Relaxed structures from a DFT study of an O vacancy near the interface of amorphous Al2O3 on amorphous In3GaZn2O8

They can include metastable forms and reference structures, such as a clean host or a free molecule. Learned potentials proposed many of the starting structures, and made any amorphous part.

A periodic cell (Al104Ga20In60O315Zn40), relaxed in HSE06:
539
Lattice="11 11 0 -11 11 0 0 0 26.1985" pbc="T T T"
O -3.481 9.419 0.239
O 7.525 9.439 0.221
O 0.334 10.043 0.157
O 0.336 21.051 0.166
In -2.75 3.489 0.38
O 5.389 7.319 0.391
In -2.838 14.48 0.463
O -5.495 7.152 0.612
In 2.618 3.713 0.693
In 2.581 14.718 0.662
Zn -4.069 11.187 0.797
Zn 6.877 11.189 0.76
Zn -7.431 11.294 0.765
Zn 3.626 11.334 0.768
O -1.732 5.134 1.022
Ga -5.269 5.274 1.044
Ga -5.251 16.543 1.018
In 3.391 7.487 1.073
In -1.648 9.046 1.099
O -4.979 14.051 1.064
O 5.984 14.168 1.122
O -1.716 16.085 1.063
In 3.419 18.434 1.084
O 1.243 18.691 1.108
In -1.66 20.053 1.076
O 1.241 7.743 1.172
O 3.911 5.236 1.394
In 0.124 5.954 1.429
O 3.858 16.194 1.421
In 0.114 16.955 1.453
Zn 0.066 2.353 1.589
Zn 0.039 13.392 1.61
O -1.811 2.245 1.715
O -7.755 9.632 1.739
O 3.245 9.654 1.704
O -1.825 13.206 1.721
Zn -9.699 9.703 1.921
Zn 1.302 9.736 1.934
O -7.691 12.985 1.942
O 3.298 13.01 1.924
O 1.066 3.935 2.265
O 1.053 14.932 2.287
O -1.547 7.449 2.414
O -5.142 11.079 2.434
O 5.834 11.109 2.415
O -1.527 18.46 2.402
O -2.147 10.463 2.58
O 8.858 10.461 2.597
O -10.133 11.762 2.584
O 0.856 11.764 2.57
O -4.467 5.644 2.749
Zn -2.527 5.682 2.712
In -5.62 13.095 2.744
Zn -2.519 16.71 2.72
O -4.466 16.783 2.708
In 5.366 13.116 2.766
O -7.115 7.241 3.133
O 3.902 7.267 3.11
Zn 4.155 5.156 3.397
Zn 4.124 16.153 3.42
Zn -2.114 2.682 3.542
In 4.255 9.427 3.548
Ga -0.684 11.055 3.513
Ga 10.328 11.055 3.514
Ga -8.646 12.495 3.492
Ga 2.341 12.511 3.475
O 0.582 6.462 3.606
In -6.743 9.405 3.567
O 0.245 9.415 3.639
Zn -2.114 13.681 3.551
O 0.575 17.467 3.618
O 0.258 20.411 3.638
O -3.828 12.924 3.95
O 7.165 12.935 3.945
O -1.545 4.466 4.029
O -1.565 15.471 4.033
Ga -0.787 7.7 4.111
O -6.215 14.496 4.135
Ga -0.785 18.718 4.11
O -4.869 8.895 4.2
O 6.125 8.931 4.198
In -3.754 10.668 4.16
In 7.261 10.686 4.152
O 4.744 14.488 4.18
In 0.663 4.396 4.308
Zn 2.33 7.071 4.289
O -7.492 11.29 4.308
O 3.506 11.307 4.286
In 0.651 15.4 4.325
Zn 2.316 18.07 4.31
O -0.957 1.451 4.623
In -4.552 6.873 4.586
In 6.452 6.92 4.606
O -0.952 12.452 4.622
O 2.697 5.235 4.812
O 2.67 16.236 4.838
O 1.784 2.554 4.893
O 1.775 13.549 4.89
O -2.448 7.114 5.01
O -2.447 18.135 5.002
O -8.052 8.662 5.238
O 2.945 8.667 5.224
Zn 1.191 9.463 5.383
Zn 1.199 20.469 5.386
O -2.183 10.154 5.594
O 8.819 10.157 5.606
In -4.692 13.874 5.597
In 6.318 13.86 5.616
O -4.128 4.971 5.682
O -4.14 15.993 5.667
O -0.155 8.073 5.89
O -0.151 19.079 5.893
Zn -6.67 11.494 6.047
O -4.655 11.476 5.997
Zn 4.33 11.484 6.035
O 6.35 11.481 5.993
In -2.023 4.955 6.059
In -2.038 15.966 6.062
In 3.1 3.885 6.245
In 3.124 14.856 6.221
O 0.137 4.839 6.282
O -5.825 6.912 6.264
O 5.169 6.929 6.27
O 0.11 15.837 6.294
Zn 1.166 1.575 6.534
In -1.852 12.031 6.485
In 9.162 12.028 6.496
Zn 1.162 12.567 6.531
O -6.488 13.392 6.594
O 4.521 13.368 6.609
O -2.895 13.935 6.745
O -2.882 2.927 6.757
In -2.112 8.384 6.83
In -2.103 19.397 6.843
O -9.838 10.641 6.871
O 1.168 10.633 6.87
Zn 0.381 6.557 7.068
In -7.099 8.232 7.118
In 3.887 8.243 7.118
Zn 0.378 17.558 7.067
Zn -5.133 5.448 7.311
Zn -5.142 16.454 7.306
O -0.399 2.03 7.498
O -0.405 13.017 7.492
O -1.641 6.389 7.642
O -6.678 10.266 7.602
O 4.323 10.27 7.597
O -1.654 17.399 7.64
O 2.126 2.808 7.768
O 2.127 13.804 7.754
O 1.786 7.743 7.87
O 1.79 18.743 7.866
O -3.814 8.722 7.964
O 7.182 8.73 7.965
In -4.554 10.737 8
In 6.448 10.746 7.999
O 4.164 4.702 8.078
O 4.176 15.689 8.078
Ga 0.932 9.45 8.226
Ga 0.938 20.45 8.222
O -2.638 11.542 8.402
O 8.368 11.545 8.414
In -6.988 13.514 8.697
In 4.009 13.516 8.7
O -0.816 9.122 8.79
In -3.225 13.762 8.843
O -0.812 20.118 8.78
O -4.174 4.809 8.924
O -5.044 12.699 8.927
O 5.962 12.703 8.931
In 7.784 13.765 8.856
O -4.185 15.809 8.916
In 0.365 2.988 9.121
In 0.365 13.991 9.105
O -6.615 8 9.213
O 4.373 8.005 9.214
Zn -2.371 16.58 9.25
Zn -2.361 5.58 9.255
O -1.564 3.827 9.731
O -1.571 14.824 9.706
Zn 2.254 7.5 9.823
O -9.164 9.627 9.834
O 1.832 9.629 9.835
In -7.029 10.074 9.847
In 3.967 10.076 9.847
Zn 2.256 18.503 9.815
In -4.445 8.124 9.857
In 6.55 8.13 9.855
In 4.795 5.212 10.043
O -7.704 12.033 9.973
O 3.295 12.034 9.972
In 4.799 16.21 10.039
O -4.919 10.15 10.168
O 6.076 10.156 10.172
In -1.734 11.087 10.195
In 9.264 11.095 10.211
O -0.104 1.285 10.34
Ga -0.866 8.053 10.347
O -0.11 12.289 10.333
Ga -0.869 19.052 10.337
O 1.775 3.771 10.41
O -2.509 7.186 10.412
O 1.789 14.766 10.389
O -2.514 18.188 10.404
O 0.505 17.913 10.634
O 0.506 6.913 10.653
Zn -9.449 11.426 10.668
Zn 1.546 11.432 10.657
O -6.413 14.26 10.706
O 4.593 14.26 10.709
Zn -5.057 12.647 10.928
Zn 5.947 12.647 10.926
O -3.039 12.676 10.885
O 7.967 12.687 10.904
O 3.19 17.318 11.047
O 3.185 6.315 11.059
O -5.012 6.506 11.137
O 5.981 6.514 11.133
O -1.177 9.514 11.524
O -1.177 20.512 11.518
Ga -8.041 13.825 11.573
Ga 2.962 13.824 11.569
In 1.393 16.336 11.842
In -1.798 2.986 11.906
In 1.386 5.335 11.871
In -1.806 13.981 11.874
O -7.283 9.53 12.012
O 3.71 9.536 12.014
Zn -3.163 6.424 12.165
Zn -3.166 17.42 12.155
In -6.535 7.48 12.289
In 4.458 7.483 12.294
O -8.898 12.352 12.309
O 2.097 12.353 12.301
O -0.177 15.008 12.421
O -0.18 4.017 12.482
O -3.071 15.553 12.611
O -3.046 4.568 12.657
O -4.794 8.542 12.737
O 6.198 8.545 12.736
O -5.65 12.219 12.696
O 5.343 12.224 12.69
Zn -5.491 10.332 12.803
Zn 5.503 10.335 12.796
O 2.888 15.148 12.843
O 2.885 4.142 12.855
O -0.968 1.421 13.314
Ga -1.095 8.976 13.309
O -0.985 12.424 13.302
Ga -1.093 19.976 13.305
O -2.323 7.597 13.522
O -2.326 18.598 13.507
Ga 0.854 1.461 13.615
Ga 0.834 12.466 13.59
In -8.544 9.446 13.658
In 2.449 9.465 13.658
O 0.609 19.397 13.742
O 0.61 8.401 13.751
O 0.88 5.684 14.041
O 3.385 7.544 14.013
O 0.859 16.693 13.994
O 3.4 18.527 14.009
Al -0.064 15.238 14.144
Al -0.04 4.226 14.21
Ga -5.097 13.037 14.217
Ga 5.904 13.037 14.207
Al -3.508 4.22 14.317
O -5.328 14.881 14.254
O 5.664 14.883 14.267
Al -3.49 15.222 14.291
Zn 3.84 4.462 14.393
Zn 3.833 15.49 14.384
O -3.294 13.424 14.465
O 7.709 13.425 14.463
In -3.891 8.524 14.607
In 7.116 8.533 14.599
O -9.651 10.96 14.562
O 1.343 10.984 14.564
O -4.643 10.474 14.694
O 6.353 10.483 14.684
O 0.927 13.909 14.727
O 0.946 2.885 14.771
O 9.415 9.947 14.824
O -1.583 9.954 14.825
Al 0.728 18.101 14.949
Al 0.744 7.11 14.966
O -1.572 15.511 15.024
O -1.537 4.478 15.137
In -1.859 12.098 15.211
In 9.156 12.096 15.214
O -3.722 5.702 15.384
O -3.735 16.705 15.366
O -7.947 9.381 15.724
O 3.044 9.403 15.727
O 4.039 5.786 15.911
O -0.8 7.28 15.869
Al -7.375 7.639 15.859
Al 3.63 7.653 15.852
O 5.61 7.697 15.943
O -5.742 12.582 15.944
O 5.252 12.592 15.933
O 4.043 16.785 15.922
Al -2.042 16.975 15.95
O -0.815 18.268 15.861
Al -2.036 5.998 15.982
O -5.383 7.693 15.96
O 1.915 6.902 16.24
O 1.904 17.884 16.212
O 3.019 3.54 16.297
Al -1.243 8.987 16.303
Al -9.181 10.53 16.268
Al 1.813 10.56 16.268
Al -4.843 11.076 16.315
Al 6.156 11.09 16.302
O 3.003 14.552 16.273
Al -1.245 19.977 16.306
Al -5.242 5.883 16.416
Al 5.756 5.872 16.399
Al 1.23 2.647 16.545
Al 1.204 13.672 16.483
O -2.924 8.486 16.628
O 8.063 8.502 16.623
O -0.618 2.077 16.702
Al 2.377 5.204 16.696
O -0.625 13.094 16.676
Al 2.366 16.209 16.711
O -3.16 11.423 16.802
O 7.838 11.435 16.788
O 0.269 9.761 16.946
O -8.927 12.143 16.874
O 2.035 12.182 16.883
Al 4.545 13.906 16.936
O 0.278 20.734 16.94
O 0.648 4.348 17.02
Al -6.455 13.877 16.969
O 0.638 15.332 17.047
O -5.27 15.201 17.232
O 5.731 15.216 17.239
Al -1.238 3.627 17.342
O -5.507 9.856 17.402
O 5.487 9.877 17.394
Al -1.228 14.597 17.412
Al -4.463 8.295 17.508
Al 6.517 8.298 17.484
O -2.118 16.178 17.533
O -2.113 5.22 17.572
O 3.843 7.792 17.848
O 8.035 13.939 17.814
O -7.171 7.77 17.867
O -2.963 13.909 17.855
O -4.382 6.445 17.985
O -4.396 17.439 17.966
Al -3.738 4.511 18.123
Al -3.742 15.483 18.113
O -8.417 10.274 18.225
O 2.578 10.312 18.212
Al -6.923 9.422 18.347
Al 4.066 9.445 18.331
Al 7.926 12.281 18.331
Al -3.082 12.25 18.36
O 4.201 13.085 18.433
O 2.52 5.327 18.456
O -6.79 13.048 18.465
O 2.522 16.331 18.463
O 1.421 2.605 18.74
Al 0.821 9.674 18.676
Al -8.464 12.15 18.716
Al 2.544 12.194 18.704
Al 0.82 20.658 18.686
O 1.415 13.608 18.836
Al 2.674 7.005 18.895
Al 1.033 4.401 19.028
Al 2.677 17.995 18.951
O -0.794 3.54 19.15
O 6.464 11.671 19.135
Al 1.081 15.405 19.102
O 1.327 8.063 19.163
O 6.779 8.586 19.238
O -4.531 11.623 19.161
O -0.809 14.53 19.203
O 1.297 19.032 19.171
O -4.179 8.585 19.26
O -0.836 9.118 19.317
O -0.863 20.144 19.293
O 0 5.815 19.385
O -1.661 11.914 19.374
O 9.313 11.935 19.375
Al -0.114 1.887 19.512
O 0.019 16.796 19.468
O -10.222 11.246 19.555
O 0.789 11.24 19.6
Al -0.115 12.891 19.571
Al -3.78 6.863 19.727
Al -3.819 17.863 19.693
O -3.505 4.82 19.872
Al -1.583 5.094 19.938
Al -0.304 7.466 19.938
Al 5.087 12.647 19.936
O -3.535 15.81 19.865
Al -0.366 18.487 19.919
Al -5.914 12.588 19.979
Al -1.589 16.089 19.959
O -2.104 17.857 20.017
O -2.065 6.879 20.125
O -6.495 9.411 20.139
O 4.489 9.44 20.129
Al 6.35 10.063 20.238
Al -4.636 10.047 20.295
Al -1.514 10.392 20.282
Al 9.465 10.41 20.277
O -7.675 11.951 20.411
O 3.351 11.994 20.39
O 3.388 6.835 20.496
O 3.396 17.828 20.548
O 1.688 4.357 20.872
O -5.092 6.453 20.88
O 5.926 6.485 20.909
O -5.016 13.847 20.944
O 1.796 15.352 20.923
O 7.935 10.211 21.045
O 5.907 13.915 20.956
O -3.028 10.263 21.075
O 0.447 1.956 21.23
Al -6.211 7.829 21.282
Al 4.756 7.82 21.302
O 5.565 11.465 21.344
O 0.418 12.94 21.311
Al -4.874 15.669 21.276
Al 6.108 15.704 21.33
Al 2.948 5.428 21.44
O -5.457 11.417 21.38
O -8.944 9.86 21.544
Al -7.239 10.559 21.48
Al 3.865 10.647 21.454
Al 0.972 11.243 21.494
Al -10.051 11.255 21.517
O -1.194 4.664 21.612
O 0.421 7.306 21.626
O 2.173 9.909 21.568
O -1.216 15.684 21.64
Al 2.894 16.552 21.645
O 0.087 18.49 21.645
O -0.537 10.372 21.738
O 10.393 10.469 21.759
O 4.382 4.563 21.944
O -4.864 8.845 21.948
O 6.012 8.916 21.982
Al 1.373 3.103 22.108
Al 1.34 14.146 22.124
O 4.315 15.627 22.195
Al -4.527 12.743 22.346
Al 6.474 12.748 22.317
Al 1.724 8.356 22.355
Al 1.664 19.213 22.384
Al 0.141 5.658 22.531
Al 0.033 16.809 22.54
O -7.409 8.275 22.595
Al -3.485 9.624 22.646
Al 7.444 9.628 22.635
O 3.54 7.994 22.705
O -2.849 13.33 22.717
O 8.157 13.312 22.673
O -3.829 4.879 22.826
O 1.819 17.351 22.801
O -3.899 15.873 22.859
Al -2.199 4.073 22.954
O 2.087 5.943 22.96
O 2.744 13.455 23.028
O -8.166 13.659 23.037
Al -2.225 15.171 23.015
O 0.505 3.973 23.325
O 4.013 10.912 23.285
O -7.05 11.009 23.276
O -2.061 8.921 23.444
O 8.851 8.88 23.402
Al -0.599 10.011 23.439
O 1.052 11.439 23.424
O -9.883 11.642 23.376
O 0.574 15.094 23.358
Al -0.696 20.913 23.398
O -4.06 11.087 23.545
O 7.005 11.165 23.523
Al 4.115 14.472 23.527
Al -6.798 14.728 23.596
O -1.14 5.954 23.733
O 5.58 13.502 23.676
O -5.412 13.554 23.717
O -1.337 16.907 23.748
O 0.723 8.827 23.834
O 0.702 19.892 23.843
Al 2.693 11.879 23.889
Al -8.268 12.097 23.907
Al 3.3 6.77 23.978
O -6.067 6.365 24.117
O 4.629 5.627 24.198
Al -4.493 5.74 24.24
Al -6.941 7.831 24.215
Al 8.481 12.444 24.219
Al -5.648 10.711 24.304
Al -2.417 12.592 24.279
Al -4.594 16.697 24.279
Al -1.818 7.389 24.377
Al 5.405 10.607 24.397
Al -1.984 18.381 24.389
O 9.828 11.292 24.474
O -1.166 11.351 24.526
O -1.713 3.392 24.611
O -1.691 14.377 24.635
O -3.762 18.229 24.612
O -3.507 7.114 24.801
O -5.693 9.027 24.787
Al 0.033 3.779 24.984
Al 0.044 14.819 24.999
Al 0.55 0.569 25.25
O 2.576 7.627 25.296
Al 0.545 11.584 25.332
O 3.979 14.385 25.308
O 2.724 18.993 25.334
O -7.048 14.22 25.366
O -8.65 11.632 25.535
O -4.407 4.631 25.607
Al 0.898 8.356 25.62
Al 6.306 8.462 25.596
O 2.351 11.597 25.55
O -3.552 12.734 25.628
O 7.443 12.761 25.636
Al -5.393 13.405 25.593
Al 5.661 13.558 25.567
Al 0.914 19.402 25.599
O -0.89 18.81 25.704
O 0.38 2.254 25.838
O -0.834 7.787 25.77
Al -4.521 8.179 25.81
O -5.837 11.637 25.803
O 5.151 11.76 25.781
O -4.286 15.843 25.768
O 0.438 13.292 25.853
O 1.029 4.869 25.97
O 1.012 15.903 25.994
